Relaxed crystal structures

Pd5AgBe4 (P4/mmm), relaxed in r2SCAN:
{"group": "P4/mmm", "cell": {"a": 2.79, "c": 15.53}, "sites": [["Pd", "1a", 0, 0, 0], ["Pd", "2g", 0, 0, 0.1825], ["Pd", "2g", 0, 0, 0.364], ["Ag", "1d", 0.5, 0.5, 0.5], ["Be", "2h", 0.5, 0.5, 0.0929], ["Be", "2h", 0.5, 0.5, 0.2805]]}

Pd2Pt2Be3 (I4/mmm), relaxed in r2SCAN:
{"group": "I4/mmm", "cell": {"a": 2.783, "c": 21.334}, "sites": [["Be", "2a", 0, 0, 0], ["Be", "4e", 0, 0, 0.1383], ["Pd", "4e", 0, 0, 0.4344], ["Pt", "4e", 0, 0, 0.3014]]}

Pd4BeI (I4/mmm), relaxed in r2SCAN:
{"group": "I4/mmm", "cell": {"a": 3.943, "c": 26.702}, "sites": [["Be", "4c", 0, 0.5, 0], ["Pd", "4e", 0, 0, 0.0525], ["Pd", "4e", 0, 0, 0.4485], ["Pd", "8g", 0, 0.5, 0.1278], ["I", "4e", 0, 0, 0.1995]]}

Pd3Be2I (I4/mmm), relaxed in r2SCAN:
{"group": "I4/mmm", "cell": {"a": 3.975, "c": 25.526}, "sites": [["Pd", "4c", 0, 0.5, 0], ["Be", "4e", 0, 0, 0.057], ["Be", "4e", 0, 0, 0.4427], ["Pd", "8g", 0, 0.5, 0.1079], ["I", "4e", 0, 0, 0.1892]]}

Pd3Pt2Be4 (I4/mmm), relaxed in r2SCAN:
{"group": "I4/mmm", "cell": {"a": 2.789, "c": 26.969}, "sites": [["Pd", "2a", 0, 0, 0], ["Pd", "4e", 0, 0, 0.1043], ["Pt", "4e", 0, 0, 0.2094], ["Be", "4e", 0, 0, 0.4466], ["Be", "4e", 0, 0, 0.3378]]}

Pd3Be2P (P4/mmm), relaxed in PBEsol:
{"group": "P4/mmm", "cell": {"a": 3.944, "c": 10.375}, "sites": [["Pd", "2f", 0, 0.5, 0], ["Be", "2g", 0, 0, 0.1338], ["Be", "2h", 0.5, 0.5, 0.1406], ["Pd", "4i", 0, 0.5, 0.2714], ["P", "2g", 0, 0, 0.4007]]}

Pd5Be4P (P4/mmm), relaxed in r2SCAN:
{"group": "P4/mmm", "cell": {"a": 3.976, "c": 16.014}, "sites": [["Pd", "2f", 0, 0.5, 0], ["Be", "2g", 0, 0, 0.0877], ["Be", "2h", 0.5, 0.5, 0.0877], ["Pd", "4i", 0, 0.5, 0.1749], ["Be", "2g", 0, 0, 0.2618], ["Be", "2h", 0.5, 0.5, 0.2666], ["Pd", "4i", 0, 0.5, 0.3511], ["P", "2g", 0, 0, 0.4359]]}

Pd5Be4Se (I4/mmm), relaxed in PBEsol:
{"group": "I4/mmm", "cell": {"a": 3.927, "c": 32.721}, "sites": [["Pd", "4c", 0, 0.5, 0], ["Be", "4e", 0, 0, 0.0433], ["Be", "4e", 0, 0, 0.4568], ["Pd", "8g", 0, 0.5, 0.0857], ["Be", "4e", 0, 0, 0.1301], ["Be", "4e", 0, 0, 0.3687], ["Pd", "8g", 0, 0.5, 0.1715], ["Se", "4e", 0, 0, 0.2224]]}

Pd4Be3P (I4/mmm), relaxed in r2SCAN:
{"group": "I4/mmm", "cell": {"a": 3.971, "c": 26.462}, "sites": [["P", "4e", 0, 0, 0.0387], ["Pd", "8g", 0, 0.5, 0.0902], ["Be", "4e", 0, 0, 0.1441], ["Be", "4e", 0, 0, 0.3587], ["Pd", "8g", 0, 0.5, 0.197], ["Be", "4e", 0, 0, 0.25]]}

Pd4Be3P (P4/mmm), relaxed in r2SCAN:
{"group": "P4/mmm", "cell": {"a": 3.972, "c": 13.224}, "sites": [["Be", "1a", 0, 0, 0], ["Be", "1c", 0.5, 0.5, 0], ["Pd", "4i", 0, 0.5, 0.106], ["Be", "2g", 0, 0, 0.2116], ["Be", "2h", 0.5, 0.5, 0.2173], ["Pd", "4i", 0, 0.5, 0.3197], ["P", "2g", 0, 0, 0.4226]]}

Pd5Be4P (P4/mmm), relaxed in PBEsol:
{"group": "P4/mmm", "cell": {"a": 3.955, "c": 15.932}, "sites": [["Pd", "2f", 0, 0.5, 0], ["Be", "2g", 0, 0, 0.0878], ["Be", "2h", 0.5, 0.5, 0.0878], ["Pd", "4i", 0, 0.5, 0.1749], ["Be", "2g", 0, 0, 0.262], ["Be", "2h", 0.5, 0.5, 0.2665], ["Pd", "4i", 0, 0.5, 0.3513], ["P", "2g", 0, 0, 0.4353]]}

Pd5Be4P (R-3m), relaxed in r2SCAN:
{"group": "R-3m", "cell": {"a": 4.022, "c": 25.337}, "sites": [["P", "3a", 0, 0, 0], ["Pd", "6c", 0, 0, 0.1036], ["Be", "6c", 0, 0, 0.1992], ["Pd", "6c", 0, 0, 0.2946], ["Be", "6c", 0, 0, 0.4056], ["Pd", "3b", 0, 0, 0.5]]}

Pd5Be4P (Amm2), relaxed in r2SCAN:
{"group": "Amm2", "cell": {"a": 3.926, "b": 3.92, "c": 31.73}, "sites": [["Be", "2b", 0.5, 0, -0.0004], ["Be", "2a", 0, 0, 0.5], ["P", "2a", 0, 0, 0.0346], ["P", "2b", 0.5, 0, 0.466], ["Pd", "2b", 0.5, 0, 0.0842], ["Pd", "2a", 0, 0, 0.5846], ["Be", "2a", 0, 0, 0.1284], ["Be", "2b", 0.5, 0, 0.6278], ["Pd", "2b", 0.5, 0, 0.1733], ["Pd", "2a", 0, 0, 0.6736], ["Be", "2a", 0, 0, 0.2212], ["Be", "2b", 0.5, 0, 0.7213], ["Pd", "2b", 0.5, 0, 0.2625], ["Pd", "2a", 0, 0, 0.7627], ["Pd", "2a", 0, 0, 0.3286], ["Pd", "2b", 0.5, 0, 0.8284], ["Be", "2b", 0.5, 0, 0.3702], ["Be", "2a", 0, 0, 0.8717], ["Pd", "2a", 0, 0, 0.4173], ["Pd", "2b", 0.5, 0, 0.9168]]}

Pd5Be4P (Cmmm), relaxed in r2SCAN:
{"group": "Cmmm", "cell": {"a": 3.91, "b": 32.17, "c": 3.917}, "sites": [["Pd", "2b", 0.5, 0, 0], ["Pd", "2d", 0, 0, 0.5], ["Be", "4i", 0, 0.0449, 0], ["Be", "4j", 0, 0.4549, 0.5], ["Pd", "4j", 0, 0.0903, 0.5], ["Pd", "4i", 0, 0.4114, 0], ["Be", "4i", 0, 0.1341, 0], ["Be", "4j", 0, 0.3633, 0.5], ["Pd", "4j", 0, 0.1834, 0.5], ["Pd", "4i", 0, 0.3241, 0], ["P", "4i", 0, 0.2267, 0]]}
